Relaxed structures from a DFT study of hexafluoroacetylacetone (enol) adsorbed on hydroxylated α-Al2O3(0001), with 15.3 bridging OH per nm²

They can include metastable forms and reference structures, such as a clean host or a free molecule. Learned potentials proposed many of the starting structures, and made any amorphous part.

A slab (Al49C5F6H23O86), relaxed in r2SCAN+rVV10 with the first 35 atoms held:
169
Lattice="12.5758 0 0 -6.2879 10.891 0 0 0 28" pbc="T T F"
Al 0.001 0 5
Al 8.085 1.556 5
Al 3.594 3.112 5
Al -0.897 4.668 5
Al 7.187 6.224 5
Al 2.696 7.78 5
Al -1.796 9.335 5
O 11.002 0.59 5.137
O 1.299 1.069 5.137
O 3.871 1.453 5.137
O 6.511 2.146 5.137
O 9.383 2.625 5.137
O -0.621 3.009 5.137
O 2.019 3.702 5.137
O 4.892 4.181 5.137
O 7.464 4.565 5.137
O -2.472 5.258 5.137
O 0.401 5.737 5.137
O 2.972 6.121 5.137
O 5.612 6.814 5.137
O -4.091 7.293 5.137
O -1.519 7.677 5.137
O 1.121 8.369 5.137
O 3.994 8.848 5.137
O 6.565 9.233 5.137
O -3.37 9.925 5.137
O -0.498 10.404 5.137
O 2.074 10.789 5.137
Al 5.391 1.038 6.002
Al 0.899 2.594 6.002
Al 8.984 4.149 6.002
Al 4.492 5.705 6.002
Al 0.001 7.261 6.002
Al -4.49 8.817 6.002
Al 3.594 10.373 6.002
Al 2.696 0.519 6.28
Al 10.779 2.075 6.281
Al 6.289 3.631 6.281
Al 1.797 5.187 6.281
Al -2.694 6.742 6.28
Al 5.39 8.298 6.281
Al 0.899 9.854 6.281
O 4.275 0.065 7.281
O 6.788 0.559 7.279
O 9.597 0.933 7.279
O -0.216 1.622 7.28
O 2.298 2.115 7.278
O 5.106 2.489 7.279
O 7.868 3.177 7.28
O 10.382 3.67 7.278
O 0.615 4.045 7.279
O 3.377 4.733 7.281
O 5.89 5.227 7.279
O 8.7 5.601 7.279
O -1.114 6.288 7.279
O 1.4 6.782 7.279
O 4.208 7.156 7.28
O 6.97 7.845 7.281
O -3.093 8.339 7.277
O -0.282 8.712 7.277
O 2.479 9.4 7.28
O 4.992 9.894 7.278
O -4.775 10.268 7.279
Al 0.001 0 8.149
Al -1.794 9.332 8.148
Al 8.085 1.554 8.153
Al 3.595 3.111 8.151
Al -0.897 4.666 8.151
Al 7.187 6.222 8.151
Al 2.697 7.778 8.152
Al 5.388 1.038 8.613
Al 0.896 2.596 8.611
Al 8.979 4.148 8.611
Al 4.49 5.706 8.613
Al 0 7.262 8.611
Al -4.495 8.818 8.609
Al 3.589 10.373 8.613
O 8.359 0.12 9.465
O 11.185 0.479 9.466
O 1.111 0.965 9.463
O 3.869 1.674 9.465
O 6.694 2.034 9.467
O 9.196 2.52 9.467
O -0.623 3.232 9.464
O 2.204 3.591 9.466
O 4.705 4.075 9.466
O 7.46 4.788 9.461
O -2.287 5.144 9.466
O 0.214 5.632 9.468
O 2.972 6.345 9.466
O 5.797 6.703 9.472
O 8.297 7.189 9.463
O -1.522 7.897 9.455
O 1.306 8.258 9.468
O 3.808 8.743 9.466
O 6.564 9.456 9.466
O -3.19 9.813 9.471
O -0.687 10.298 9.468
Al 2.694 0.519 10.385
Al 10.778 2.074 10.388
Al 6.289 3.629 10.389
Al 1.799 5.186 10.388
Al -2.696 6.738 10.376
Al 5.39 8.297 10.39
Al 0.899 9.851 10.397
Al 12.55 0.021 10.716
Al 8.061 1.575 10.724
Al 3.571 3.132 10.722
Al -0.92 4.687 10.723
Al 7.168 6.242 10.723
Al 2.675 7.801 10.724
Al -1.817 9.352 10.714
O 6.93 0.445 11.603
O 9.604 1.1 11.568
O -0.421 1.54 11.63
O 2.442 1.999 11.601
H 0.33 2.159 11.644
O 5.11 2.653 11.57
O 7.66 3.097 11.628
O -2.045 3.555 11.61
O 0.621 4.211 11.569
O 3.169 4.652 11.63
O 6.039 5.112 11.607
O 8.709 5.765 11.561
O -1.317 6.212 11.631
O 1.547 6.668 11.609
H -0.554 6.817 11.639
O 4.217 7.327 11.576
O 6.78 7.772 11.633
O -2.928 8.213 11.609
H 7.527 8.395 11.624
O -0.28 8.879 11.564
O 2.273 9.32 11.629
O 5.14 9.78 11.605
O -4.774 10.438 11.574
O -2.226 10.865 11.642
H 4.818 0.588 11.661
H 8.41 3.715 11.652
H 3.923 5.266 11.657
H 3.022 9.939 11.653
H 7.284 0.165 12.45
H 2.827 1.741 12.441
H -1.654 3.272 12.44
H 6.424 4.832 12.441
H 1.934 6.389 12.442
H -2.43 7.881 12.361
H 5.519 9.504 12.442
H 9.765 1.355 12.476
H 5.281 2.9 12.478
H 0.792 4.466 12.474
H 8.864 6.007 12.474
H 4.368 7.601 12.481
H -0.139 9.081 12.489
H -4.64 10.778 12.459
F 5.359 0.419 14.248
F 6.426 6.491 14.302
O -1.722 8.74 14.348
F 3.294 1.08 14.401
H -2.647 7.424 14.386
O -3.575 7.025 14.453
F 5.89 8.589 14.49
C -2.583 9.612 14.519
C -4.384 8.045 14.59
C -3.981 9.347 14.617
C 4.187 0.154 14.804
H -4.697 10.139 14.771
C 6.756 7.64 14.878
F 4.316 0.29 16.138
F 6.61 7.488 16.208

A slab (Al49C5F6H23O86), relaxed in r2SCAN+rVV10 with the first 35 atoms held:
169
Lattice="12.5758 0 0 -6.2879 10.891 0 0 0 28" pbc="T T F"
Al 0.001 0 5
Al 8.085 1.556 5
Al 3.594 3.112 5
Al -0.897 4.668 5
Al 7.187 6.224 5
Al 2.696 7.78 5
Al -1.796 9.335 5
O 11.002 0.59 5.137
O 1.299 1.069 5.137
O 3.871 1.453 5.137
O 6.511 2.146 5.137
O 9.383 2.625 5.137
O -0.621 3.009 5.137
O 2.019 3.702 5.137
O 4.892 4.181 5.137
O 7.464 4.565 5.137
O -2.472 5.258 5.137
O 0.401 5.737 5.137
O 2.972 6.121 5.137
O 5.612 6.814 5.137
O -4.091 7.293 5.137
O -1.519 7.677 5.137
O 1.121 8.369 5.137
O 3.994 8.848 5.137
O 6.565 9.233 5.137
O -3.37 9.925 5.137
O -0.498 10.404 5.137
O 2.074 10.789 5.137
Al 5.391 1.038 6.002
Al 0.899 2.594 6.002
Al 8.984 4.149 6.002
Al 4.492 5.705 6.002
Al 0.001 7.261 6.002
Al -4.49 8.817 6.002
Al 3.594 10.373 6.002
Al 2.696 0.519 6.281
Al 10.78 2.075 6.281
Al 6.289 3.631 6.281
Al 1.797 5.187 6.281
Al -2.694 6.742 6.281
Al 5.391 8.299 6.281
Al 0.899 9.854 6.28
O 4.275 0.066 7.28
O 6.788 0.56 7.277
O 9.599 0.933 7.278
O -0.216 1.621 7.281
O 2.298 2.115 7.278
O 5.106 2.489 7.279
O 7.868 3.177 7.281
O 10.381 3.67 7.279
O 0.614 4.045 7.279
O 3.377 4.734 7.28
O 5.891 5.227 7.278
O 8.699 5.6 7.279
O -1.115 6.288 7.28
O 1.399 6.782 7.278
O 4.208 7.157 7.279
O 6.97 7.845 7.281
O -3.093 8.339 7.279
O -0.283 8.712 7.278
O 2.48 9.4 7.279
O 4.993 9.894 7.279
O -4.774 10.268 7.28
Al 8.087 1.553 8.149
Al 3.594 3.112 8.149
Al 0.003 -0.001 8.152
Al -0.897 4.666 8.152
Al 7.188 6.223 8.152
Al 2.696 7.778 8.151
Al -1.795 9.333 8.151
Al 5.386 1.039 8.608
Al 0.895 2.595 8.612
Al 8.981 4.15 8.613
Al 4.489 5.708 8.611
Al -0.004 7.26 8.611
Al -4.493 8.818 8.614
Al 3.594 10.373 8.611
O 8.361 0.119 9.456
O 11.187 0.478 9.469
O 1.113 0.964 9.466
O 3.87 1.677 9.465
O 6.693 2.033 9.47
O 9.195 2.52 9.469
O -0.623 3.232 9.464
O 2.203 3.592 9.466
O 4.705 4.077 9.464
O 7.462 4.786 9.466
O -2.289 5.146 9.468
O 0.214 5.632 9.466
O 2.971 6.345 9.465
O 5.797 6.702 9.467
O 8.298 7.187 9.467
O -1.523 7.9 9.461
O 1.306 8.257 9.465
O 3.807 8.744 9.468
O 6.565 9.457 9.466
O -3.186 9.815 9.473
O -0.687 10.299 9.461
Al 2.696 0.519 10.39
Al 10.782 2.073 10.393
Al 6.287 3.63 10.384
Al 1.796 5.187 10.389
Al -2.693 6.741 10.391
Al 5.393 8.297 10.389
Al 0.895 9.849 10.373
Al 12.557 0.021 10.724
Al 8.065 1.572 10.717
Al 3.568 3.134 10.717
Al -0.921 4.688 10.724
Al 7.165 6.244 10.723
Al 2.673 7.801 10.723
Al -1.814 9.353 10.724
O 6.943 0.437 11.601
H 4.837 0.614 11.615
O 9.603 1.099 11.566
O -0.422 1.542 11.629
O 2.443 2.002 11.601
O 5.109 2.657 11.57
O 7.655 3.087 11.642
O -2.049 3.556 11.606
O 0.621 4.213 11.569
O 3.172 4.653 11.63
O 6.036 5.11 11.603
H 3.923 5.271 11.646
O 8.703 5.765 11.571
O -1.323 6.209 11.628
O 1.548 6.669 11.608
O 4.214 7.324 11.569
O 6.763 7.764 11.63
O -2.943 8.225 11.608
O -0.273 8.88 11.562
O 2.276 9.329 11.628
O 5.143 9.78 11.611
H 3.037 9.936 11.633
O -4.764 10.44 11.576
O -2.201 10.885 11.632
H 0.329 2.159 11.652
H 8.41 3.701 11.66
H -0.574 6.829 11.653
H 7.518 8.376 11.656
H 7.391 0.061 12.362
H 2.814 1.729 12.442
H -1.678 3.275 12.445
H 6.42 4.849 12.443
H 1.933 6.391 12.443
H -2.561 7.952 12.445
H 5.535 9.497 12.44
H 9.758 1.327 12.483
H 5.259 2.971 12.461
H 0.782 4.472 12.476
H 8.875 6.016 12.478
H 4.383 7.581 12.475
H -0.121 9.106 12.482
H -4.61 10.71 12.482
F 8.907 3.479 14.257
F -2.659 9.614 14.317
H 7.657 0.077 14.405
F 3.153 0.842 14.401
O -0.033 10.175 14.362
C 5.47 0.226 14.537
O 8.142 0.963 14.465
F 6.869 4.202 14.482
C 5.868 1.589 14.631
C 7.205 1.865 14.595
H 5.146 2.376 14.787
C -2.29 10.775 14.831
C 7.747 3.258 14.862
F 7.939 3.404 16.186
F -2.433 10.704 16.171

A slab (Al49C5F6H23O86), relaxed in r2SCAN+rVV10 with the first 35 atoms held:
169
Lattice="12.5758 0 0 -6.2879 10.891 0 0 0 28" pbc="T T F"
Al 0.001 0 5
Al 8.085 1.556 5
Al 3.594 3.112 5
Al -0.897 4.668 5
Al 7.187 6.224 5
Al 2.696 7.78 5
Al -1.796 9.335 5
O 11.002 0.59 5.137
O 1.299 1.069 5.137
O 3.871 1.453 5.137
O 6.511 2.146 5.137
O 9.383 2.625 5.137
O -0.621 3.009 5.137
O 2.019 3.702 5.137
O 4.892 4.181 5.137
O 7.464 4.565 5.137
O -2.472 5.258 5.137
O 0.401 5.737 5.137
O 2.972 6.121 5.137
O 5.612 6.814 5.137
O -4.091 7.293 5.137
O -1.519 7.677 5.137
O 1.121 8.369 5.137
O 3.994 8.848 5.137
O 6.565 9.233 5.137
O -3.37 9.925 5.137
O -0.498 10.404 5.137
O 2.074 10.789 5.137
Al 5.391 1.038 6.002
Al 0.899 2.594 6.002
Al 8.984 4.149 6.002
Al 4.492 5.705 6.002
Al 0.001 7.261 6.002
Al -4.49 8.817 6.002
Al 3.594 10.373 6.002
Al 2.695 0.519 6.281
Al 10.78 2.076 6.283
Al 6.29 3.631 6.281
Al 1.797 5.185 6.281
Al -2.695 6.742 6.283
Al 5.394 8.298 6.28
Al 0.897 9.856 6.278
O 4.273 0.067 7.275
O 6.791 0.56 7.278
O 9.595 0.931 7.282
O -0.217 1.621 7.281
O 2.296 2.115 7.278
O 5.105 2.489 7.279
O 7.869 3.177 7.28
O 10.383 3.67 7.28
O 0.615 4.046 7.279
O 3.378 4.732 7.279
O 5.892 5.225 7.276
O 8.701 5.599 7.279
O -1.111 6.289 7.282
O 1.399 6.787 7.281
O 4.21 7.157 7.276
O 6.971 7.844 7.28
O -3.092 8.337 7.275
O -0.28 8.713 7.284
O 2.477 9.401 7.279
O 4.99 9.893 7.28
O -4.776 10.267 7.279
Al 2.702 7.78 8.13
Al -1.804 9.335 8.148
Al 8.084 1.56 8.155
Al 3.591 3.11 8.154
Al -0.896 4.666 8.155
Al 7.191 6.221 8.155
Al -6.285 10.89 8.157
Al 5.381 1.052 8.605
Al 0.895 2.59 8.614
Al 8.983 4.149 8.618
Al 4.5 5.695 8.609
Al -0.002 7.263 8.616
Al -4.496 8.814 8.617
Al 3.597 10.376 8.606
O 2.965 6.329 9.445
O -0.7 10.305 9.44
O 8.363 0.104 9.474
O 11.185 0.478 9.467
O 1.11 0.959 9.467
O 3.865 1.675 9.463
O 6.7 2.029 9.467
O 9.2 2.513 9.469
O -0.619 3.235 9.466
O 2.202 3.586 9.467
O 4.707 4.069 9.465
O 7.465 4.784 9.466
O -2.284 5.146 9.47
O 0.221 5.637 9.472
O 5.802 6.698 9.455
O 8.304 7.185 9.466
O -1.518 7.902 9.463
O 1.321 8.269 9.49
O 3.799 8.742 9.47
O 6.556 9.454 9.466
O -3.188 9.809 9.466
Al 0.852 9.878 10.326
Al 2.692 0.511 10.394
Al 10.789 2.075 10.396
Al 6.294 3.625 10.401
Al 1.795 5.17 10.393
Al -2.691 6.742 10.402
Al 5.404 8.284 10.395
Al 12.55 0.011 10.733
Al 8.076 1.576 10.736
Al 3.573 3.126 10.726
Al -0.92 4.691 10.73
Al 7.17 6.241 10.727
Al 2.713 7.731 10.675
Al -1.815 9.35 10.726
O 4.234 7.307 11.538
O -0.238 8.904 11.539
O 6.954 0.421 11.571
H 4.806 0.618 11.638
O 9.616 1.098 11.573
O -0.42 1.537 11.628
O 2.439 1.998 11.603
O 5.112 2.649 11.575
O 7.659 3.088 11.634
O -2.044 3.556 11.608
O 0.624 4.226 11.575
O 3.17 4.654 11.62
O 6.031 5.111 11.59
O 8.709 5.768 11.573
O -1.317 6.211 11.629
O 1.575 6.693 11.631
O 6.765 7.766 11.616
O -2.929 8.225 11.615
O 5.095 9.783 11.588
H 3.259 9.893 11.643
O -4.773 10.426 11.565
O -2.218 10.875 11.617
H 0.342 2.14 11.658
H 8.402 3.713 11.674
H 3.927 5.265 11.656
H -0.57 6.831 11.668
H 7.51 8.387 11.659
O 2.426 9.342 11.659
H 1.974 6.385 12.45
H 7.075 0.225 12.502
H 9.773 1.334 12.488
H 2.793 1.727 12.453
H 5.271 2.908 12.483
H -1.677 3.286 12.453
H 0.789 4.466 12.486
H 6.328 4.897 12.477
H 8.869 6.014 12.484
H 4.367 7.565 12.46
H -2.571 7.971 12.469
H -0.108 9.135 12.467
H 5.312 9.52 12.488
H -4.601 10.621 12.486
H 2.108 9.292 12.622
O 1.166 9.411 13.864
O 3.889 8.493 13.992
F 4.777 5.875 14.421
F -1.239 8.252 14.428
C 3.392 7.743 14.841
C 1.079 8.564 14.792
C 2.058 7.718 15.3
C 4.366 6.69 15.42
C -0.33 8.489 15.405
F 5.454 7.277 15.931
F -0.658 9.658 15.972
H 1.788 7.029 16.084
F -0.478 7.529 16.324
F 3.832 5.912 16.373

A slab (Al49C5F6H23O86), relaxed in r2SCAN+rVV10 with the first 35 atoms held:
169
Lattice="12.5758 0 0 -6.2879 10.891 0 0 0 28" pbc="T T F"
Al 0.001 0 5
Al 8.085 1.556 5
Al 3.594 3.112 5
Al -0.897 4.668 5
Al 7.187 6.224 5
Al 2.696 7.78 5
Al -1.796 9.335 5
O 11.002 0.59 5.137
O 1.299 1.069 5.137
O 3.871 1.453 5.137
O 6.511 2.146 5.137
O 9.383 2.625 5.137
O -0.621 3.009 5.137
O 2.019 3.702 5.137
O 4.892 4.181 5.137
O 7.464 4.565 5.137
O -2.472 5.258 5.137
O 0.401 5.737 5.137
O 2.972 6.121 5.137
O 5.612 6.814 5.137
O -4.091 7.293 5.137
O -1.519 7.677 5.137
O 1.121 8.369 5.137
O 3.994 8.848 5.137
O 6.565 9.233 5.137
O -3.37 9.925 5.137
O -0.498 10.404 5.137
O 2.074 10.789 5.137
Al 5.391 1.038 6.002
Al 0.899 2.594 6.002
Al 8.984 4.149 6.002
Al 4.492 5.705 6.002
Al 0.001 7.261 6.002
Al -4.49 8.817 6.002
Al 3.594 10.373 6.002
Al 2.694 0.521 6.278
Al 10.779 2.075 6.281
Al 6.289 3.632 6.282
Al 1.798 5.187 6.281
Al -2.694 6.74 6.282
Al 5.39 8.298 6.283
Al 0.902 9.854 6.28
O 4.274 0.065 7.28
O 6.786 0.557 7.28
O 9.596 0.931 7.278
O -0.219 1.623 7.274
O 2.299 2.115 7.277
O 5.104 2.487 7.279
O 7.868 3.176 7.281
O 10.38 3.671 7.278
O 0.613 4.045 7.278
O 3.379 4.734 7.278
O 5.892 5.226 7.28
O 8.7 5.602 7.28
O -1.114 6.288 7.28
O 1.4 6.781 7.278
O 4.21 7.155 7.279
O 6.973 7.845 7.283
O -3.092 8.343 7.283
O -0.281 8.713 7.278
O 2.479 9.399 7.28
O 4.993 9.892 7.277
O -4.771 10.268 7.284
Al 12.569 0 8.148
Al -1.789 9.336 8.134
Al 8.088 1.554 8.155
Al 3.593 3.116 8.151
Al -0.902 4.666 8.155
Al 7.189 6.221 8.155
Al 2.7 7.777 8.155
Al 5.395 1.04 8.604
Al 0.889 2.608 8.604
Al 8.98 4.146 8.615
Al 4.492 5.706 8.616
Al 0.007 7.251 8.61
Al -4.493 8.817 8.617
Al 3.588 10.371 8.617
O 1.096 0.967 9.438
O 8.353 0.118 9.461
O 11.184 0.473 9.467
O 3.874 1.662 9.467
O 6.693 2.037 9.464
O 9.196 2.515 9.466
O -0.627 3.23 9.463
O 2.21 3.591 9.456
O 4.71 4.07 9.467
O 7.465 4.791 9.466
O -2.29 5.141 9.469
O 0.215 5.625 9.466
O 2.973 6.342 9.465
O 5.8 6.702 9.471
O 8.305 7.192 9.473
O -1.526 7.887 9.451
O 1.305 8.254 9.463
O 3.812 8.741 9.466
O 6.57 9.458 9.47
O -3.175 9.826 9.494
O -0.696 10.296 9.473
Al 2.649 0.548 10.323
Al 10.777 2.066 10.398
Al 6.297 3.63 10.395
Al 1.802 5.182 10.396
Al -2.697 6.724 10.397
Al 5.393 8.297 10.4
Al 0.91 9.843 10.399
Al 12.559 0.015 10.726
Al 8.061 1.57 10.728
Al 3.583 3.135 10.729
Al -0.916 4.68 10.73
Al 7.164 6.245 10.73
Al 2.676 7.799 10.729
Al -1.784 9.286 10.681
O 2.449 1.986 11.54
O 6.894 0.452 11.57
H 5.048 0.567 11.615
O 9.598 1.092 11.566
O -0.418 1.539 11.617
H 0.318 2.174 11.632
O 5.118 2.652 11.577
O 7.662 3.093 11.626
O -2.05 3.553 11.605
O 0.626 4.202 11.566
O 3.169 4.646 11.63
O 6.039 5.11 11.61
O 8.707 5.777 11.575
O -1.321 6.208 11.622
O 1.542 6.665 11.596
O 4.217 7.325 11.572
O 6.767 7.766 11.631
O -2.926 8.245 11.625
O -0.269 8.877 11.566
O 2.271 9.323 11.617
O 5.154 9.781 11.614
O -4.728 10.469 11.567
O 4.216 0.014 11.65
H 8.422 3.697 11.66
H 3.915 5.268 11.668
H -0.565 6.819 11.659
H 7.519 8.379 11.669
H 3.012 9.95 11.663
H 7.123 0.193 12.47
H 9.745 1.285 12.492
H 2.544 1.785 12.476
H 5.266 2.906 12.489
H -1.703 3.28 12.458
H 0.809 4.404 12.484
H 6.41 4.837 12.452
H 8.875 6.012 12.487
H 1.872 6.415 12.462
H 4.377 7.564 12.485
H -2.537 7.961 12.456
H -0.147 9.153 12.481
H 5.51 9.515 12.465
H -4.625 10.752 12.482
H 3.902 0.034 12.616
O 3.059 0.472 13.861
O -0.53 10.372 13.995
F 8.128 0.77 14.453
F 1.938 2.887 14.513
C 3.504 1.148 14.828
C 5.83 0.362 14.857
C 4.794 1.192 15.341
C 7.242 0.564 15.457
C 2.437 2.057 15.46
F 1.414 1.329 15.928
H 5.006 1.876 16.148
F 1.349 10.359 16.116
F 7.343 1.606 16.293
F 2.89 2.822 16.46

The free adsorbate (C5F6H2O2), relaxed in r2SCAN+rVV10:
15
C5F6H2O2
O -0.152 2.04 -0.391
C 0.635 1.126 -0.135
C 0.25 -0.232 0.078
C -1.078 -0.527 -0.011
O -2.012 0.348 -0.276
C -1.628 -1.925 0.198
F -2.476 -1.941 1.234
F -0.65 -2.802 0.445
F -2.294 -2.333 -0.888
C 2.141 1.447 -0.057
F 2.775 0.888 -1.103
F 2.369 2.751 -0.071
F 2.673 0.93 1.064
H 0.975 -0.997 0.303
H -1.528 1.228 -0.389
